Relaxed surfaces of RbTe (P-62m)

Miller indices refer to the conventional cell with roughly a = 9.9 Å, c = 6.7 Å. A slab's termination, or an adsorbate's site, needn't be the most stable one. Unless it was free, the lattice is the bulk crystal's, which may come from another functional.

A (11-20) slab (18 Rb and 18 Te atoms), relaxed in r2SCAN+rVV10 with the first 12 atoms held:
36
Lattice="6.5792 0 0 0 17.1652 0 0 0 29.3206" pbc="T T F"
Rb 0 8.583 12.905
Rb 0 2.74 13.115
Rb 0 14.425 13.115
Te 1.893 0 14.697
Te 4.687 0 14.697
Te 1.405 5.722 14.697
Te 5.174 5.722 14.697
Te 1.405 11.443 14.697
Te 5.174 11.443 14.697
Rb 3.29 8.583 16.214
Rb 3.29 2.977 16.415
Rb 3.29 14.188 16.415
Rb 0 0 8.104
Rb 0 5.833 8.293
Rb 0 11.332 8.293
Te 1.407 2.86 9.72
Te 5.172 2.86 9.72
Te 1.897 8.583 9.707
Te 4.683 8.583 9.707
Te 1.407 14.306 9.72
Te 5.172 14.306 9.72
Rb 3.29 0 11.276
Rb 3.29 5.601 11.47
Rb 3.29 11.564 11.47
Rb 0 0 17.853
Rb 0 5.846 18.058
Rb 0 11.32 18.058
Te 1.397 2.859 19.69
Te 5.182 2.859 19.69
Te 1.888 8.583 19.675
Te 4.691 8.583 19.675
Te 1.397 14.306 19.69
Te 5.182 14.306 19.69
Rb 3.29 0 20.965
Rb 3.29 5.607 21.141
Rb 3.29 11.558 21.141

A (10-12) slab (24 Rb and 24 Te atoms), relaxed in r2SCAN+rVV10 with the first 18 atoms held:
48
Lattice="9.9103 0 0 0 18.3829 0 0 0 27.7242" pbc="T T F"
Te 0 8.2 11.59
Te 4.955 17.563 12.038
Rb 3.164 2.355 12.326
Rb 1.518 11.546 12.326
Te 4.955 5.529 12.614
Te 0 14.892 13.062
Rb 8.329 18.179 13.307
Rb 6.674 8.766 13.392
Te 4.955 12.046 13.631
Te 0 3.032 14.093
Rb 1.719 6.312 14.332
Rb 3.373 15.282 14.417
Te 4.955 0.186 14.662
Te 0 9.549 15.11
Rb 6.473 3.532 15.398
Rb 8.119 12.724 15.398
Te 0 15.898 15.686
Te 4.955 6.878 16.134
Te 9.888 1.114 8.03
Rb 1.55 4.232 8.352
Rb 3.243 13.518 8.808
Te 0.062 7.594 8.862
Rb 6.519 1.299 9.232
Te 4.789 16.629 9.323
Rb 8.315 10.697 9.51
Te 4.828 4.613 9.967
Rb 3.388 7.882 10.285
Te 0.031 13.925 10.275
Rb 1.447 17.194 10.353
Te 9.777 1.995 10.685
Te 4.977 11.128 10.965
Rb 8.203 5.128 11.109
Rb 6.664 14.459 11.469
Rb 1.709 0.62 16.256
Rb 3.248 9.95 16.615
Te 0.022 3.95 16.759
Te 4.822 13.083 17.039
Te 4.986 1.153 17.449
Rb 8.344 7.196 17.44
Rb 6.402 16.267 17.371
Te 9.783 10.465 17.757
Rb 3.36 4.381 18.214
Te 9.744 16.833 18.402
Rb 1.564 13.779 18.492
Rb 8.199 1.56 18.916
Te 5.018 7.484 18.863
Rb 6.505 10.847 19.372
Te 4.933 13.964 19.694

A (11-20) slab (36 Rb and 36 Te atoms), relaxed in r2SCAN+rVV10 with the first 30 atoms held:
72
Lattice="13.1585 0 0 0 17.1652 0 0 0 30.7655" pbc="T T F"
Rb 0 8.583 12.905
Rb 6.579 8.583 12.905
Rb 0 2.74 13.115
Rb 6.579 2.74 13.115
Rb 0 14.425 13.115
Rb 6.579 14.425 13.115
Te 1.893 0 14.697
Te 4.687 0 14.697
Te 8.472 0 14.697
Te 11.266 0 14.697
Te 1.405 5.722 14.697
Te 5.174 5.722 14.697
Te 7.984 5.722 14.697
Te 11.754 5.722 14.697
Te 1.405 11.443 14.697
Te 5.174 11.443 14.697
Te 7.984 11.443 14.697
Te 11.754 11.443 14.697
Rb 3.29 8.583 16.214
Rb 9.869 8.583 16.214
Rb 3.29 2.977 16.415
Rb 9.869 2.977 16.415
Rb 3.29 14.188 16.415
Rb 9.869 14.188 16.415
Rb 0 0 17.86
Rb 6.579 0 17.86
Rb 0 5.843 18.07
Rb 6.579 5.843 18.07
Rb 0 11.322 18.07
Rb 6.579 11.322 18.07
Rb 0 0 8.084
Rb 6.579 5.868 8.194
Rb 6.579 11.297 8.194
Rb 0 5.833 8.267
Rb 0 11.332 8.267
Te 1.403 2.864 9.738
Te 11.755 2.864 9.738
Te 1.893 8.583 9.696
Te 4.681 8.583 9.7
Te 8.478 8.583 9.7
Te 11.265 8.583 9.696
Te 1.403 14.301 9.738
Te 11.755 14.301 9.738
Te 5.196 2.967 9.751
Te 7.962 2.967 9.751
Te 5.196 14.198 9.751
Te 7.962 14.198 9.751
Rb 3.441 0 11.161
Rb 9.717 0 11.161
Rb 3.292 5.643 11.473
Rb 9.866 5.643 11.473
Rb 3.292 11.523 11.473
Rb 9.866 11.523 11.473
Te 1.395 2.801 19.653
Te 11.764 2.801 19.653
Te 5.182 2.878 19.749
Te 7.977 2.878 19.749
Te 1.589 8.583 19.729
Te 4.832 8.583 19.705
Te 8.327 8.583 19.705
Te 11.57 8.583 19.729
Te 5.182 14.287 19.749
Te 7.977 14.287 19.749
Te 1.395 14.364 19.653
Te 11.764 14.364 19.653
Rb 3.124 5.645 20.925
Rb 10.034 5.645 20.925
Rb 3.124 11.52 20.925
Rb 10.034 11.52 20.925
Rb 3.307 0 20.958
Rb 9.851 0 20.958
Rb 6.579 8.583 22.589

A (11-20) slab (36 Rb and 36 Te atoms), relaxed in r2SCAN+rVV10 with the first 30 atoms held:
72
Lattice="13.1585 0 0 0 17.1652 0 0 0 30.7655" pbc="T T F"
Rb 0 8.583 12.905
Rb 6.579 8.583 12.905
Rb 0 2.74 13.115
Rb 6.579 2.74 13.115
Rb 0 14.425 13.115
Rb 6.579 14.425 13.115
Te 1.893 0 14.697
Te 4.687 0 14.697
Te 8.472 0 14.697
Te 11.266 0 14.697
Te 1.405 5.722 14.697
Te 5.174 5.722 14.697
Te 7.984 5.722 14.697
Te 11.754 5.722 14.697
Te 1.405 11.443 14.697
Te 5.174 11.443 14.697
Te 7.984 11.443 14.697
Te 11.754 11.443 14.697
Rb 3.29 8.583 16.214
Rb 9.869 8.583 16.214
Rb 3.29 2.977 16.415
Rb 9.869 2.977 16.415
Rb 3.29 14.188 16.415
Rb 9.869 14.188 16.415
Rb 0 0 17.86
Rb 6.579 0 17.86
Rb 0 5.843 18.07
Rb 6.579 5.843 18.07
Rb 0 11.322 18.07
Rb 6.579 11.322 18.07
Rb 0 0 8.105
Rb 6.579 5.86 8.2
Rb 6.579 11.305 8.2
Rb 0 5.824 8.275
Rb 0 11.341 8.275
Te 1.888 8.583 9.711
Te 4.681 8.583 9.715
Te 8.478 8.583 9.715
Te 11.27 8.583 9.711
Te 1.407 2.864 9.753
Te 11.752 2.864 9.753
Te 5.192 2.975 9.774
Te 7.966 2.975 9.774
Te 5.192 14.191 9.774
Te 7.966 14.191 9.774
Te 1.407 14.302 9.753
Te 11.752 14.302 9.753
Rb 3.45 0 11.138
Rb 9.708 0 11.138
Rb 3.289 5.633 11.455
Rb 9.869 5.633 11.455
Rb 3.289 11.532 11.455
Rb 9.869 11.532 11.455
Te 1.398 2.805 19.674
Te 11.76 2.805 19.674
Te 1.398 14.36 19.674
Te 11.76 14.36 19.674
Te 5.178 2.888 19.771
Te 7.981 2.888 19.771
Te 1.65 8.583 19.794
Te 4.764 8.583 19.751
Te 8.394 8.583 19.751
Te 11.508 8.583 19.794
Te 5.178 14.277 19.771
Te 7.981 14.277 19.771
Rb 3.309 0 20.949
Rb 9.849 0 20.949
Rb 3.117 5.591 20.992
Rb 10.042 5.591 20.992
Rb 3.117 11.575 20.992
Rb 10.042 11.575 20.992
Rb 6.579 8.583 22.614

A (10-11) slab (24 Rb and 24 Te atoms), relaxed in r2SCAN+rVV10 with the first 18 atoms held:
48
Lattice="11.8954 0 0 3.6389 18.0191 0 0 0 26.3431" pbc="T T F"
Rb 4.957 4.011 11.505
Rb 12.724 13.021 11.505
Te 2.592 1.188 11.67
Te 10.359 10.197 11.67
Rb 8.155 7.297 12.372
Rb 4.026 16.306 12.372
Te 4.416 7.474 12.546
Te 12.183 16.484 12.546
Rb 12.724 7.801 13.172
Rb 8.596 16.81 13.172
Te 10.629 4.87 13.797
Te 6.501 13.88 13.797
Rb 8.322 1.923 13.971
Rb 4.194 10.932 13.971
Te 4.686 2.147 14.674
Te 12.453 11.157 14.674
Rb 1.003 2.2 14.838
Rb 8.77 11.209 14.838
Te 2.934 11.952 8.61
Rb 14.607 15.401 8.637
Te 7.091 3.311 8.653
Rb 4.794 0.502 8.877
Rb 12.412 9.223 8.881
Te 1.121 0.444 9.4
Te 8.883 9.571 9.394
Rb 5.245 9.339 9.52
Rb 9.289 0.806 9.783
Te 10.864 15.825 10.125
Te 2.822 6.751 10.355
Rb 8.181 12.962 10.492
Rb 12.232 3.952 10.578
Te 4.407 12.915 10.785
Te 8.53 3.979 10.959
Te 14.272 17.446 15.27
Te 6.49 8.454 15.623
Rb 4.074 5.573 15.773
Rb 11.79 14.702 15.829
Te 12.214 5.585 16.012
Te 7.862 14.491 16.184
Rb 4.265 14.862 16.586
Rb 8.637 5.451 16.805
Te 13.977 11.865 16.922
Te 6.124 2.751 16.98
Rb 11.841 8.928 17.428
Rb 3.699 0.111 17.492
Te 11.881 0.119 17.676
Te 8.243 8.944 17.749
Rb 5.736 11.322 17.749

A (0001) slab (12 Rb and 12 Te atoms), relaxed in r2SCAN+rVV10 with the first 9 atoms held:
24
Lattice="9.9103 0 0 -4.9552 8.5826 0 0 0 28.5707" pbc="T T F"
Rb 3.164 0 12.637
Rb -1.582 2.74 12.637
Rb 3.373 5.843 12.637
Te 4.955 2.861 14.041
Te 0 5.722 14.041
Te 0 0 14.529
Rb 6.473 0 15.926
Rb 1.719 2.977 15.926
Rb -3.236 5.606 15.926
Te 0 0 8.035
Rb 6.597 0 9.524
Rb 1.656 2.869 9.524
Rb -3.299 5.714 9.524
Te 0 0 10.834
Te 4.955 2.861 11.176
Te 0 5.722 11.176
Te 0 0 17.317
Te 4.955 2.861 17.557
Te 0 5.722 17.557
Rb 3.244 0 19.266
Rb -1.622 2.809 19.266
Rb 3.333 5.773 19.266
Te 4.955 2.861 20.358
Te 0 5.722 20.358

A (11-22) slab (24 Rb and 24 Te atoms), relaxed in r2SCAN+rVV10 with the first 15 atoms held:
48
Lattice="11.8954 0 0 0 17.1652 0 0 0 27.1936" pbc="T T F"
Rb 8.77 8.583 11.601
Rb 8.596 2.74 11.717
Rb 8.596 14.425 11.717
Rb 0.066 0 13.431
Rb 11.794 5.606 13.543
Rb 11.794 11.56 13.543
Te 8.055 5.722 13.762
Te 2.103 8.583 13.756
Te 8.055 11.443 13.762
Te 8.325 0 14.169
Te 2.373 2.861 14.162
Te 2.373 14.304 14.162
Rb 4.642 0 14.342
Rb 4.467 5.843 14.458
Rb 4.467 11.322 14.458
Rb 8.297 0 8.126
Te 10.671 2.685 8.615
Te 10.671 14.48 8.615
Te 4.779 0 8.67
Rb 1.162 0 8.766
Rb 0.136 5.799 9.073
Rb 0.136 11.366 9.073
Te 0.352 2.829 10.934
Rb 4.125 2.919 10.904
Rb 4.125 14.246 10.904
Te 0.352 14.336 10.934
Te 6.225 0 11.06
Rb 4.446 8.583 11.07
Te 0.772 8.583 11.192
Te 6.607 5.71 11.305
Te 6.607 11.455 11.305
Rb 7.726 3.038 16.37
Rb 7.726 14.128 16.37
Te 9.798 0 16.532
Te 3.918 2.868 16.493
Te 3.918 14.297 16.493
Te 10.25 5.713 16.601
Te 4.146 8.583 16.603
Te 10.25 11.453 16.601
Rb 7.859 8.583 16.949
Rb 0.304 2.691 17.21
Rb 0.304 14.474 17.21
Rb 0.403 8.583 17.431
Rb 3.045 5.617 18.849
Rb 3.045 11.549 18.849
Te 11.275 5.516 19.185
Te 11.275 11.649 19.185
Te 4.874 8.583 19.289

A (11-21) slab (18 Rb and 18 Te atoms), relaxed in r2SCAN+rVV10 with the first 15 atoms held:
36
Lattice="11.8954 0 0 -0.4894 11.8854 0 0 0 27.481" pbc="T T F"
Te 8.544 0.64 11.615
Te 0.288 8.563 11.615
Te 4.686 4.883 11.908
Rb 2.321 2.419 13.297
Rb 9.914 6.373 13.464
Rb 5.96 10.167 13.464
Te 6.231 6.493 13.589
Te 10.629 2.812 13.883
Te 2.373 10.736 13.883
Rb 10.529 10.972 13.961
Rb 6.89 2.88 14.122
Rb 2.594 7.003 14.122
Te 4.416 0.47 15.573
Te 0.288 4.431 15.573
Te 8.325 8.674 15.866
Te 1.068 1.113 7.984
Rb 10.132 10.557 9.284
Rb 6.12 2.439 9.556
Rb 2.185 6.215 9.556
Te 2.587 2.696 9.697
Te 10.63 6.964 9.88
Te 6.521 10.907 9.88
Rb 10.965 3.144 10.259
Rb 7.04 7.336 10.285
Rb 2.691 11.085 10.259
Rb 10.096 2.037 17.426
Rb 1.62 10.171 17.426
Te 6.609 2.661 17.576
Rb 6.048 6.303 17.558
Te 2.387 6.713 17.576
Te 9.842 10.256 17.583
Rb 3.086 3.216 17.926
Rb 10.55 6.637 18.213
Rb 6.197 10.814 18.213
Te 8.078 4.044 19.504
Te 3.708 8.238 19.504

A (21-30) slab (24 Rb and 24 Te atoms), relaxed in r2SCAN+rVV10 with the first 24 atoms held:
48
Lattice="6.5792 0 0 0 26.2203 0 0 0 29.9533" pbc="T T F"
Te 1.405 7.492 12.184
Te 5.174 7.492 12.184
Rb 0 25.104 12.229
Rb 3.29 16.13 12.272
Rb 3.29 10.588 13.133
Rb 0 19.327 13.128
Te 1.893 1.873 13.265
Te 4.687 1.873 13.265
Te 1.405 22.475 14.346
Te 5.174 22.475 14.346
Rb 3.29 5.121 14.39
Rb 0 13.629 14.438
Te 1.405 16.856 15.428
Te 5.174 16.856 15.428
Rb 0 8.248 15.473
Rb 3.29 25.495 15.515
Rb 0 2.471 16.372
Rb 3.29 19.952 16.377
Te 1.893 11.237 16.509
Te 4.687 11.237 16.509
Te 1.405 5.619 17.59
Te 5.174 5.619 17.59
Rb 3.29 14.485 17.634
Rb 0 22.993 17.682
Rb 0 21.116 8.032
Te 1.395 24.254 8.988
Te 5.184 24.254 8.988
Rb 0 15.723 9.105
Rb 3.29 0.809 10.027
Rb 0 9.985 10.017
Te 1.893 18.671 9.982
Te 4.686 18.671 9.982
Te 1.409 13.074 11.095
Te 5.17 13.074 11.095
Rb 3.29 21.901 11.159
Rb 0 4.339 11.404
Rb 3.29 8.518 18.455
Te 1.401 0.036 18.694
Te 5.179 0.036 18.694
Rb 0 17.704 18.681
Rb 3.29 3.062 19.433
Rb 0 12.14 19.53
Te 1.887 20.659 19.782
Te 4.692 20.659 19.782
Rb 3.29 23.836 20.671
Te 1.399 15.083 20.78
Te 5.181 15.083 20.78
Rb 3.29 17.987 21.803
